Relaxed structures: I41/amd WB(001) on Ia-3 La2O3(110)

9 cells of WB(001) on 1 of La2O3(110), with [010] along [1-1-1]; the film is strained by +4.8% and −1.2% in the plane and −1.2% along its normal. The learned potential PET-MAD placed the film on the substrate, for up to three pairs of terminations. DFT then relaxed up to 6 Å on each side of the interface, with the rest of the substrate held and the rest of the film rigid, and the same atoms of each slab alone.

The interface (54 B, 40 La, 60 O and 54 W atoms), relaxed in r2SCAN+rVV10:
208
Lattice="9.8162 0 0 -3.2721 9.2548 0 0 0 44.8" pbc="T T F"
La 1.867 5.608 6.608
O 5.573 0.933 6.659
O 5.866 8.563 6.705
La 4.71 3.201 6.848
O 4.21 5.542 6.791
La -1.835 7.83 6.816
O -0.43 5.976 6.899
La 7.859 1.274 7.011
O 2.182 3.456 7.012
O 6.941 3.511 7.106
O -0.828 9.176 8.324
La 4.751 7.072 8.406
O 2.235 6.875 8.489
O -0.577 2.401 8.634
La -1.573 4.601 8.629
O 7.155 6.83 8.73
La 1.604 9.248 8.68
La 1.767 2.192 8.942
O 7.274 0.117 8.976
O 4.268 2.349 8.961
O 4.337 5.976 10.542
La -1.453 7.955 10.52
O 7.106 3.474 10.552
La 8.341 1.429 10.718
O -0.543 5.659 10.663
La 1.822 6.041 10.719
O 2.224 3.686 10.791
O 0.886 0.883 10.869
La 4.739 3.617 10.927
O 0.866 8.359 10.854
O 4.167 9.246 12.399
La 7.994 4.759 12.471
O -2.488 7.166 12.489
O 4.056 2.019 12.61
La 1.636 2.314 12.699
La 4.908 6.941 12.699
O -0.784 2.609 12.789
O 2.488 6.716 12.91
La 1.822 9.123 12.928
O 5.649 4.636 12.999
La 8.367 1.025 14.475
O 2.377 3.726 14.546
O 1.041 0.953 14.635
O -0.895 5.52 14.56
La 4.722 3.207 14.703
La -1.823 7.834 14.703
O 5.503 7.937 14.846
O 0.551 8.241 14.771
O 5.993 1.169 14.86
La 1.45 5.916 14.931
O 5.76 4.558 16.406
O 8.775 2.271 16.496
La 1.45 2.446 16.478
O 2.721 7.071 16.617
La 4.908 0 16.707
La -1.636 4.627 16.707
O 3.823 2.184 16.796
La 5.095 6.809 16.935
O -2.231 6.984 16.917
O 0.784 4.697 17.007
La 5.095 3.339 18.482
O 5.993 1.014 18.642
O 1.041 1.318 18.568
O 0.551 8.085 18.553
La 8.367 1.421 18.71
La 1.822 6.048 18.71
O 5.503 8.302 18.778
O 7.439 3.735 18.853
O 4.167 5.529 18.868
La -1.823 8.23 18.939
O 0.865 4.604 20.392
La 4.702 0.148 20.502
O 4.058 2.537 20.513
La 1.616 2.29 20.733
O 7.332 6.65 20.667
La 4.922 6.951 20.719
O 2.52 7.269 20.752
O 8.971 2.028 20.901
La -1.452 4.477 20.922
O -0.932 9.217 20.961
La 1.861 5.684 22.45
O 4.378 5.605 22.627
O 5.616 0.99 22.651
La 4.711 3.28 22.75
O 2.33 3.374 22.755
O 7.071 3.65 22.793
La -1.776 7.848 22.752
O 5.686 8.306 22.758
O -0.533 5.835 22.887
La 7.976 1.258 22.95
O 2.654 0.229 23.882
O -0.324 2.618 23.916
O 2.401 7.22 24.055
La -1.49 4.535 24.565
La 4.714 7.085 24.561
La 1.608 9.184 24.647
La 1.741 2.147 24.675
O 7.268 0.122 25.206
O 3.96 3.1 25.185
O 7.109 6.468 25.2
B 8.924 1.807 27.101
W 3.972 3.269 27.073
B 2.287 4.861 27.132
W 7.29 0.215 27.24
B 5.616 1.75 27.202
B 5.593 4.834 27.166
W 7.26 6.433 27.241
B 2.323 7.91 27.248
B 5.598 7.943 27.238
B -0.917 7.98 27.155
B 2.333 1.76 27.316
B -0.948 4.871 27.265
W 0.682 0.234 27.646
W 7.219 3.3 27.627
W 0.673 6.404 27.633
W 3.962 0.228 27.698
W 0.7 3.339 27.664
W 3.918 6.338 27.656
W 8.845 1.75 29.417
W 5.615 1.768 29.436
W 2.369 4.836 29.438
W 5.606 4.865 29.418
W -0.988 7.923 29.44
W 5.59 7.945 29.433
W 2.366 1.817 29.479
W -1.002 4.902 29.453
W 2.367 7.973 29.456
B 0.701 0.253 30.039
B 0.66 3.329 30.029
B 7.232 3.321 30.037
B 0.716 6.401 30.034
B 3.955 0.22 30.05
B 7.242 0.235 30.079
B 3.994 3.317 30.11
B 3.976 6.401 30.056
B 7.207 6.409 30.073
B 0.685 1.783 31.123
B 3.979 1.787 31.146
B 7.237 1.771 31.126
B 0.688 4.862 31.112
B 3.981 4.854 31.131
B 7.222 4.87 31.138
B -2.588 7.941 31.135
B 0.695 7.945 31.125
B 3.976 7.954 31.142
W 2.325 0.23 31.812
W 5.59 0.237 31.823
W 8.893 0.244 31.811
W -0.95 3.317 31.813
W 2.302 3.329 31.822
W 5.624 3.318 31.814
W -0.923 6.402 31.817
W 2.332 6.396 31.81
W 5.599 6.407 31.822
W 0.693 1.777 33.566
W 3.966 1.777 33.566
W 7.238 1.777 33.566
W 0.693 4.862 33.566
W 3.966 4.862 33.566
W 7.237 4.862 33.566
W -2.579 7.947 33.566
W 0.693 7.947 33.566
W 3.966 7.947 33.566
B 2.332 0.233 34.23
B 5.604 0.233 34.23
B 8.876 0.233 34.23
B -0.94 3.318 34.23
B 2.332 3.318 34.23
B 5.604 3.318 34.23
B -0.94 6.403 34.23
B 2.332 6.403 34.23
B 5.604 6.403 34.23
B 0.695 0.232 35.329
B 3.967 0.232 35.329
B 7.239 0.232 35.329
B 0.695 3.317 35.329
B 3.967 3.317 35.329
B 7.239 3.317 35.329
B 0.695 6.402 35.329
B 3.967 6.402 35.329
B 7.239 6.402 35.329
W 2.329 1.776 35.943
W 5.601 1.776 35.943
W 8.873 1.776 35.943
W -0.943 4.861 35.943
W 2.329 4.861 35.943
W 5.601 4.861 35.943
W -0.943 7.946 35.943
W 2.329 7.946 35.943
W 5.601 7.946 35.943
W 0.695 0.232 37.749
W 3.967 0.232 37.749
W 7.239 0.232 37.749
W 0.695 3.317 37.749
W 3.967 3.317 37.749
W 7.239 3.317 37.749
W 0.695 6.402 37.749
W 3.967 6.402 37.749
W 7.239 6.402 37.749
B 2.331 1.774 38.224
B 5.603 1.774 38.224
B 8.875 1.774 38.224
B -0.941 4.859 38.224
B 2.331 4.859 38.224
B 5.603 4.859 38.224
B -0.941 7.944 38.224
B 2.331 7.944 38.224
B 5.603 7.944 38.224

The strained slab of I41/amd WB(001) alone (54 B and 54 W atoms), relaxed in r2SCAN+rVV10:
108
Lattice="9.8162 0 0 -3.2721 9.2548 0 0 0 25.6" pbc="T T F"
B 2.304 1.775 7.303
B 5.577 1.775 7.303
B 8.849 1.775 7.303
B -0.968 4.86 7.303
B 2.304 4.86 7.303
B 5.577 4.86 7.303
B -0.968 7.945 7.303
B 2.304 7.945 7.303
B 5.577 7.945 7.304
W 0.668 0.233 7.738
W 3.941 0.233 7.738
W 7.213 0.233 7.738
W 0.668 3.317 7.738
W 3.94 3.317 7.738
W 7.213 3.317 7.738
W 0.668 6.402 7.738
W 3.941 6.402 7.738
W 7.213 6.402 7.738
W 2.305 1.775 9.555
W 5.577 1.775 9.555
W 8.848 1.775 9.555
W -0.968 4.86 9.555
W 2.305 4.86 9.555
W 5.577 4.86 9.555
W -0.968 7.945 9.555
W 2.304 7.944 9.555
W 5.577 7.945 9.555
B 0.668 0.232 10.182
B 3.94 0.232 10.182
B 7.213 0.232 10.182
B 0.668 3.317 10.182
B 3.941 3.317 10.182
B 7.213 3.317 10.182
B 0.668 6.402 10.182
B 3.941 6.402 10.182
B 7.213 6.402 10.182
B 0.668 1.775 11.255
B 3.941 1.775 11.255
B 7.213 1.775 11.255
B 0.668 4.86 11.255
B 3.94 4.86 11.255
B 7.213 4.86 11.255
B -2.604 7.945 11.255
B 0.668 7.945 11.255
B 3.94 7.945 11.255
W 2.304 0.232 11.922
W 5.577 0.232 11.922
W 8.849 0.232 11.922
W -0.967 3.317 11.922
W 2.305 3.317 11.922
W 5.577 3.317 11.922
W -0.968 6.402 11.922
W 2.305 6.402 11.922
W 5.577 6.402 11.922
W 0.668 1.775 13.677
W 3.94 1.775 13.677
W 7.212 1.775 13.677
W 0.668 4.86 13.677
W 3.94 4.86 13.677
W 7.212 4.86 13.677
W -2.604 7.945 13.677
W 0.668 7.945 13.677
W 3.94 7.945 13.677
B 2.307 0.231 14.341
B 5.579 0.231 14.341
B 8.851 0.231 14.341
B -0.965 3.316 14.341
B 2.307 3.316 14.341
B 5.579 3.316 14.341
B -0.965 6.401 14.341
B 2.307 6.401 14.341
B 5.579 6.401 14.341
B 0.67 0.23 15.441
B 3.942 0.23 15.441
B 7.214 0.23 15.441
B 0.67 3.315 15.441
B 3.942 3.315 15.441
B 7.214 3.315 15.441
B 0.67 6.4 15.441
B 3.942 6.4 15.441
B 7.214 6.4 15.441
W 2.303 1.774 16.054
W 5.575 1.774 16.054
W 8.848 1.774 16.054
W -0.969 4.859 16.054
W 2.303 4.859 16.054
W 5.575 4.859 16.054
W -0.969 7.944 16.054
W 2.303 7.944 16.054
W 5.575 7.944 16.054
W 0.67 0.23 17.86
W 3.942 0.23 17.86
W 7.214 0.23 17.86
W 0.67 3.315 17.86
W 3.942 3.315 17.86
W 7.214 3.315 17.86
W 0.67 6.4 17.86
W 3.942 6.4 17.86
W 7.214 6.4 17.86
B 2.306 1.772 18.335
B 5.578 1.772 18.335
B 8.85 1.772 18.335
B -0.966 4.857 18.335
B 2.306 4.857 18.335
B 5.578 4.857 18.335
B -0.966 7.942 18.335
B 2.306 7.942 18.335
B 5.578 7.942 18.335

The interface (54 B, 40 La, 60 O and 54 W atoms), relaxed in r2SCAN+rVV10:
208
Lattice="9.8162 0 0 -3.2721 9.2548 0 0 0 44.8" pbc="T T F"
O 0.89 4.561 6.527
La 4.711 0.272 6.583
O 4.1 2.507 6.595
O 7.115 6.402 6.727
La 1.665 2.4 6.815
La 4.948 6.988 6.788
O 2.652 7.501 6.807
La -1.365 4.477 6.974
O 2.568 0.045 7.138
O -0.659 2.122 7.064
La 1.816 5.771 8.304
O 4.325 5.663 8.511
O 5.628 8.332 8.47
O 5.627 0.937 8.557
La -1.796 7.83 8.594
La 4.753 3.272 8.691
O 2.262 3.368 8.835
O 7.13 3.611 8.786
O -0.551 5.779 8.787
La 8.031 1.32 8.901
O -0.788 9.168 10.385
O 2.236 6.903 10.45
La 4.723 7.082 10.482
O -0.532 2.456 10.608
La 4.898 0.006 10.688
La -1.616 4.638 10.688
O 7.094 6.813 10.738
La 1.826 2.185 10.899
O 4.312 2.358 10.898
O 7.343 0.053 10.981
La -1.45 7.966 12.439
O 7.095 3.458 12.51
O 4.314 5.945 12.525
O -0.551 5.642 12.6
La 8.367 1.421 12.668
O 2.231 3.675 12.736
La 1.822 6.048 12.668
O 0.895 0.901 12.825
O 0.895 8.362 12.81
La 4.722 3.602 12.896
La 7.994 4.759 14.443
O 4.167 9.246 14.371
O -2.488 7.166 14.461
O 4.056 2.019 14.582
La 1.636 2.314 14.671
La 4.908 6.941 14.671
O -0.784 2.609 14.761
O 2.488 6.716 14.882
La 1.822 9.123 14.9
O 5.649 4.636 14.972
La 8.367 1.025 16.447
O 2.377 3.726 16.518
O -0.895 5.52 16.532
O 1.041 0.953 16.607
La 4.722 3.207 16.675
La -1.823 7.834 16.675
O 0.551 8.241 16.743
O 5.993 1.169 16.833
O 5.503 7.937 16.818
La 1.45 5.916 16.904
O 5.76 4.558 18.379
O 8.775 2.271 18.468
La 1.45 2.446 18.451
O 2.721 7.071 18.589
La 4.908 0 18.679
La -1.636 4.627 18.679
O 3.823 2.184 18.768
La 5.095 6.809 18.907
O -2.231 6.984 18.89
O 0.784 4.697 18.979
La 5.096 3.349 20.464
O 0.534 8.04 20.506
O 6.007 1.024 20.596
O 1.078 1.366 20.588
La 8.367 1.435 20.681
La 1.829 6.029 20.707
O 5.522 8.326 20.7
O 7.469 3.791 20.831
O 4.142 5.541 20.782
La -1.836 8.251 20.883
La 4.718 0.103 22.444
O 3.98 2.5 22.411
O 7.379 6.719 22.639
La 1.643 2.301 22.736
O 0.996 4.659 22.654
La 4.867 6.948 22.693
O -0.708 2.191 22.821
O 2.439 7.226 22.802
La -1.442 4.559 22.906
O 2.365 0.036 23.022
O 4.115 5.287 24.076
O 5.714 8.569 24.198
O 5.803 0.903 24.296
O 7.031 3.52 24.291
La 1.948 5.672 24.547
La 4.816 3.148 24.572
La -1.964 7.998 24.594
La 7.935 1.328 24.683
O 2.396 3.15 25.262
O -0.684 6.068 25.293
B 0.8 1.421 27.195
W 2.44 3.005 27.183
W -0.78 6.077 27.232
B 4.13 1.468 27.289
B 7.386 4.526 27.298
B 0.854 4.55 27.313
B 4.137 4.558 27.317
B 4.133 7.624 27.272
B 0.891 7.662 27.277
B 7.394 1.482 27.4
B -2.409 7.613 27.358
W -0.79 3.022 27.735
W 5.768 6.077 27.723
W -0.75 9.192 27.728
W 2.513 9.182 27.721
W 5.759 3.015 27.782
W 2.523 6.094 27.76
W 5.738 9.152 27.758
W 0.887 1.474 29.507
W 4.085 1.491 29.536
W 0.861 4.544 29.527
W -2.369 7.595 29.548
W 0.829 7.612 29.532
W 7.409 1.452 29.581
W 4.091 4.514 29.554
W 7.436 4.574 29.56
W 4.126 7.64 29.55
B -0.772 2.998 30.147
B 2.488 6.093 30.147
B 5.755 6.074 30.144
B 2.473 3.01 30.197
B 5.776 3.014 30.151
B -0.759 6.076 30.19
B -0.779 9.169 30.151
B 2.46 9.182 30.156
B 5.804 9.165 30.154
B 2.484 1.469 31.233
B 5.756 1.461 31.24
B 9.062 1.46 31.237
B 2.483 4.538 31.238
B 5.762 4.546 31.228
B -0.766 4.551 31.235
B -0.771 7.618 31.243
B 2.478 7.631 31.233
B 5.774 7.626 31.233
W 0.841 3.008 31.917
W 4.144 3.006 31.923
W 7.409 3.01 31.922
W 0.869 6.08 31.924
W 4.126 6.086 31.914
W 7.386 6.08 31.924
W -2.402 9.169 31.913
W 0.846 9.178 31.912
W 4.133 9.168 31.914
W 2.494 1.46 33.669
W 5.766 1.46 33.669
W 9.039 1.46 33.669
W -0.778 4.545 33.669
W 2.494 4.545 33.669
W 5.766 4.545 33.669
W -0.778 7.63 33.669
W 2.494 7.63 33.669
W 5.766 7.63 33.669
B 0.861 3.002 34.333
B 4.133 3.002 34.333
B 7.405 3.002 34.333
B 0.861 6.087 34.333
B 4.133 6.087 34.333
B 7.405 6.087 34.333
B -2.411 9.172 34.333
B 0.861 9.172 34.333
B 4.133 9.172 34.333
B -0.776 3 35.432
B 2.496 3 35.432
B 5.768 3 35.432
B -0.776 6.085 35.432
B 2.496 6.085 35.432
B 5.768 6.085 35.432
B -0.776 9.17 35.432
B 2.496 9.17 35.432
B 5.768 9.17 35.432
W 0.858 1.459 36.046
W 4.13 1.459 36.046
W 7.402 1.459 36.046
W 0.858 4.544 36.046
W 4.13 4.544 36.046
W 7.402 4.544 36.046
W -2.415 7.629 36.046
W 0.858 7.629 36.046
W 4.13 7.629 36.046
W -0.776 3.001 37.852
W 2.496 3.001 37.852
W 5.768 3.001 37.852
W -0.776 6.085 37.852
W 2.496 6.085 37.852
W 5.768 6.085 37.852
W -0.776 9.17 37.852
W 2.496 9.17 37.852
W 5.768 9.17 37.852
B 0.86 1.458 38.327
B 4.132 1.458 38.327
B 7.404 1.458 38.327
B 0.86 4.542 38.327
B 4.132 4.542 38.327
B 7.404 4.542 38.327
B -2.412 7.627 38.327
B 0.86 7.627 38.327
B 4.132 7.627 38.327
